Relaxed structures: P4/mmm TiAl(001) on Fm-3m ScSe(100)

9 cells of TiAl(001) on 5 of ScSe(100), with [010] along [01-3]; the film is strained by +2.4% and +2.4% in the plane and −2.6% along its normal. The learned potential PET-MAD placed the film on the substrate, for up to three pairs of terminations. DFT then relaxed up to 6 Å on each side of the interface, with the rest of the substrate held and the rest of the film rigid, and the same atoms of each slab alone.

The interface (27 Al, 25 Sc, 25 Se and 27 Ti atoms), relaxed in r2SCAN+rVV10:
104
Lattice="3.8564 7.7129 0 -7.7129 3.8564 0 0 0 38.4" pbc="T T F"
Se -1.93 1.918 7.667
Se -5.786 5.774 7.667
Se -1.93 5.774 7.667
Se 1.926 5.774 7.667
Se -1.93 9.631 7.667
Sc -3.858 3.846 8.023
Sc -0.002 3.846 8.023
Sc -3.858 7.703 8.023
Sc -0.002 7.703 8.023
Sc -3.858 11.559 8.023
Sc -1.929 1.918 10.449
Sc -5.785 5.774 10.449
Sc -1.929 5.774 10.449
Sc 1.928 5.774 10.449
Sc -1.929 9.631 10.449
Se -3.859 3.847 10.59
Se -0.003 3.847 10.59
Se -3.859 7.703 10.59
Se -0.003 7.703 10.59
Se -3.859 11.56 10.59
Sc 0 0 13.239
Se -1.928 1.928 13.239
Sc -3.856 3.856 13.239
Sc 0 3.856 13.239
Se -5.785 5.785 13.239
Se -1.928 5.785 13.239
Se 1.928 5.785 13.239
Sc -3.856 7.713 13.239
Sc 0 7.713 13.239
Se -1.928 9.641 13.239
Se -3.853 3.86 15.897
Se -0.003 3.855 15.898
Se -3.848 7.711 15.898
Se 0.002 7.705 15.898
Se -7.71 3.855 15.959
Sc -1.927 1.939 16.087
Sc -5.769 5.784 16.087
Sc 1.918 5.781 16.087
Sc -1.924 9.626 16.087
Sc -1.926 5.782 16.206
Sc -3.798 3.707 18.511
Sc 0.154 3.907 18.511
Sc -3.999 7.658 18.511
Sc -0.048 7.859 18.511
Sc -7.708 3.855 18.634
Se -1.827 1.984 18.814
Se -5.721 5.687 18.814
Se 1.876 5.878 18.815
Se -2.019 9.581 18.815
Se -1.923 5.782 19.077
Ti -1.425 3.794 21.043
Ti -3.909 5.286 21.044
Ti 0.068 6.277 21.043
Ti -2.417 7.77 21.043
Ti 1.202 2.564 21.181
Ti -5.137 2.659 21.181
Ti 1.297 8.904 21.18
Ti -5.043 8.999 21.181
Ti -7.705 3.853 21.572
Al -1.92 5.782 23.039
Al -0.707 2.024 23.112
Al -3.209 3.257 23.051
Al 0.604 4.493 23.051
Al -5.678 4.568 23.112
Al 1.837 6.995 23.112
Al -4.446 7.07 23.051
Al -0.632 8.306 23.051
Al -3.134 9.539 23.112
Ti -5.115 2.572 25.012
Ti 1.289 2.587 25.012
Ti -7.705 3.853 24.991
Ti -1.298 3.869 25.042
Ti -3.833 5.159 25.042
Ti -0.007 6.404 25.042
Ti -2.543 7.694 25.042
Ti -5.13 8.976 25.012
Ti 1.275 8.991 25.012
Al -0.635 1.925 26.994
Al -3.206 3.211 26.994
Al -5.777 4.496 26.994
Al 0.651 4.496 26.994
Al -1.92 5.782 26.994
Al -4.491 7.067 26.994
Al 1.936 7.067 26.994
Al -0.635 8.353 26.994
Al -3.206 9.638 26.994
Ti -2.563 1.282 28.97
Ti -5.134 2.568 28.97
Ti -7.705 3.853 28.97
Ti -1.277 3.853 28.97
Ti -3.848 5.139 28.97
Ti -6.419 6.424 28.97
Ti 0.008 6.424 28.97
Ti -2.563 7.71 28.97
Ti -5.134 8.995 28.97
Al -0.635 1.927 30.814
Al -3.206 3.212 30.814
Al -5.777 4.498 30.814
Al 0.65 4.498 30.814
Al -1.921 5.783 30.814
Al -4.492 7.069 30.814
Al 1.936 7.069 30.814
Al -0.635 8.354 30.814
Al -3.206 9.64 30.814

The strained slab of P4/mmm TiAl(001) alone (27 Al and 27 Ti atoms), relaxed in r2SCAN+rVV10:
54
Lattice="3.8564 7.7129 0 -7.7129 3.8564 0 0 0 23.04" pbc="T T F"
Ti -2.559 1.28 6.679
Ti -5.127 2.564 6.679
Ti -7.7 3.851 6.678
Ti -1.273 3.851 6.679
Ti -3.841 5.135 6.679
Ti -6.415 6.423 6.678
Ti 0.012 6.423 6.679
Ti -2.557 7.706 6.679
Ti -5.129 8.992 6.678
Al -0.629 1.923 8.561
Al -3.2 3.208 8.562
Al -5.771 4.494 8.561
Al 0.656 4.494 8.561
Al -1.915 5.779 8.562
Al -4.486 7.064 8.561
Al 1.942 7.065 8.561
Al -0.629 8.35 8.562
Al -3.2 9.636 8.561
Ti -2.557 1.279 10.542
Ti -5.129 2.566 10.542
Ti -7.7 3.851 10.542
Ti -1.272 3.851 10.542
Ti -3.843 5.136 10.542
Ti -6.414 6.422 10.542
Ti 0.014 6.422 10.542
Ti -2.558 7.707 10.542
Ti -5.128 8.993 10.542
Al -0.629 1.922 12.495
Al -3.2 3.208 12.495
Al -5.771 4.493 12.495
Al 0.656 4.493 12.495
Al -1.915 5.779 12.495
Al -4.486 7.064 12.495
Al 1.942 7.064 12.495
Al -0.629 8.35 12.495
Al -3.2 9.635 12.495
Ti -2.557 1.279 14.471
Ti -5.128 2.565 14.471
Ti -7.699 3.85 14.471
Ti -1.272 3.85 14.471
Ti -3.843 5.136 14.471
Ti -6.414 6.421 14.471
Ti 0.014 6.421 14.471
Ti -2.557 7.707 14.471
Ti -5.128 8.992 14.471
Al -0.63 1.924 16.314
Al -3.201 3.209 16.314
Al -5.772 4.495 16.314
Al 0.656 4.495 16.314
Al -1.915 5.78 16.314
Al -4.486 7.066 16.314
Al 1.941 7.066 16.314
Al -0.63 8.351 16.314
Al -3.201 9.637 16.314

The interface (27 Al, 25 Sc, 25 Se and 27 Ti atoms), relaxed in r2SCAN+rVV10:
104
Lattice="3.8564 7.7129 0 -7.7129 3.8564 0 0 0 38.4" pbc="T T F"
Se -1.93 1.918 7.357
Se -5.786 5.774 7.357
Se -1.93 5.774 7.357
Se 1.926 5.774 7.357
Se -1.93 9.631 7.357
Sc -3.858 3.846 7.713
Sc -0.002 3.846 7.713
Sc -3.858 7.703 7.713
Sc -0.002 7.703 7.713
Sc -3.858 11.559 7.713
Sc -1.929 1.918 10.139
Sc -5.785 5.774 10.139
Sc -1.929 5.774 10.139
Sc 1.928 5.774 10.139
Sc -1.929 9.631 10.139
Se -3.859 3.847 10.28
Se -0.003 3.847 10.28
Se -3.859 7.703 10.28
Se -0.003 7.703 10.28
Se -3.859 11.56 10.28
Sc 0 0 12.929
Se -1.928 1.928 12.929
Sc -3.856 3.856 12.929
Sc 0 3.856 12.929
Se -5.785 5.785 12.929
Se -1.928 5.785 12.929
Se 1.928 5.785 12.929
Sc -3.856 7.713 12.929
Sc 0 7.713 12.929
Se -1.928 9.641 12.929
Sc -1.947 1.931 15.645
Sc -5.764 5.782 15.645
Se -3.855 3.857 15.699
Se -0.002 3.862 15.706
Sc -1.927 5.795 15.703
Sc 1.929 5.785 15.692
Se -3.847 7.714 15.672
Se -0.007 7.712 15.673
Sc -1.927 9.632 15.704
Se -3.852 11.564 15.707
Se -1.925 1.866 18.269
Se -5.784 5.85 18.27
Se -1.941 5.808 18.431
Se 1.93 5.785 18.379
Sc 0.057 7.674 18.449
Sc -3.91 7.752 18.445
Se -1.913 9.619 18.436
Sc -3.854 3.857 18.529
Sc -0.137 3.76 18.987
Sc -7.574 3.959 18.978
Al 0.007 1.931 21.301
Al -2.582 3.25 21.265
Al -5.114 4.474 21.267
Al -1.204 5.849 21.314
Al -3.877 7.081 21.336
Al 0.038 8.355 21.336
Al -2.633 9.589 21.315
Al 1.354 4.476 21.402
Al 2.521 7.103 21.402
Ti -4.486 2.562 23.226
Ti -7.04 3.853 23.179
Ti -0.656 3.871 23.176
Ti -3.209 5.162 23.226
Ti -1.919 7.718 23.21
Ti -1.923 1.319 23.27
Ti -5.774 6.404 23.268
Ti 0.674 6.439 23.29
Ti -4.513 8.997 23.288
Al 0.009 1.934 25.217
Al -2.564 3.234 25.221
Al -5.131 4.49 25.221
Al 1.275 4.492 25.227
Al -1.282 5.786 25.221
Al -3.84 7.068 25.227
Al 2.599 7.087 25.228
Al 0.001 8.369 25.227
Al -2.557 9.65 25.221
Ti -1.919 1.291 27.165
Ti -4.49 2.576 27.165
Ti -7.061 3.862 27.165
Ti -0.634 3.862 27.165
Ti -3.205 5.147 27.165
Ti -5.776 6.433 27.165
Ti 0.652 6.433 27.165
Ti -1.919 7.718 27.165
Ti -4.49 9.004 27.165
Al 0.008 1.936 29.132
Al -2.563 3.222 29.132
Al -5.134 4.507 29.132
Al 1.294 4.507 29.132
Al -1.277 5.793 29.132
Al -3.848 7.078 29.132
Al 2.579 7.078 29.132
Al 0.008 8.364 29.132
Al -2.563 9.649 29.132
Ti -1.922 1.29 30.99
Ti -4.493 2.576 30.99
Ti -7.064 3.861 30.99
Ti -0.637 3.861 30.99
Ti -3.208 5.147 30.99
Ti -5.779 6.432 30.99
Ti 0.649 6.432 30.99
Ti -1.922 7.718 30.99
Ti -4.493 9.003 30.99

The strained slab of P4/mmm TiAl(001) alone (27 Al and 27 Ti atoms), relaxed in r2SCAN+rVV10:
54
Lattice="3.8564 7.7129 0 -7.7129 3.8564 0 0 0 23.04" pbc="T T F"
Al 0.007 1.936 6.689
Al -2.564 3.221 6.689
Al -5.135 4.507 6.689
Al 1.293 4.507 6.689
Al -1.278 5.792 6.689
Al -3.849 7.077 6.689
Al 2.578 7.077 6.689
Al 0.007 8.363 6.689
Al -2.564 9.649 6.689
Ti -1.921 1.293 8.527
Ti -4.492 2.578 8.527
Ti -7.063 3.864 8.527
Ti -0.635 3.864 8.527
Ti -3.206 5.149 8.527
Ti -5.777 6.435 8.527
Ti 0.65 6.435 8.527
Ti -1.921 7.72 8.527
Ti -4.492 9.006 8.527
Al 0.007 1.935 10.535
Al -2.564 3.221 10.535
Al -5.135 4.506 10.535
Al 1.293 4.506 10.535
Al -1.278 5.791 10.535
Al -3.849 7.077 10.535
Al 2.578 7.077 10.535
Al 0.007 8.362 10.535
Al -2.564 9.648 10.535
Ti -1.921 1.292 12.487
Ti -4.492 2.578 12.487
Ti -7.062 3.863 12.487
Ti -0.635 3.863 12.487
Ti -3.206 5.149 12.487
Ti -5.777 6.434 12.487
Ti 0.65 6.434 12.487
Ti -1.921 7.719 12.487
Ti -4.492 9.005 12.487
Al 0.007 1.937 14.455
Al -2.564 3.223 14.455
Al -5.135 4.508 14.455
Al 1.292 4.508 14.455
Al -1.279 5.794 14.455
Al -3.85 7.079 14.455
Al 2.578 7.079 14.455
Al 0.007 8.365 14.455
Al -2.564 9.65 14.455
Ti -1.923 1.291 16.313
Ti -4.494 2.577 16.313
Ti -7.065 3.862 16.313
Ti -0.638 3.862 16.313
Ti -3.209 5.148 16.313
Ti -5.78 6.433 16.313
Ti 0.648 6.433 16.313
Ti -1.923 7.719 16.313
Ti -4.494 9.004 16.313
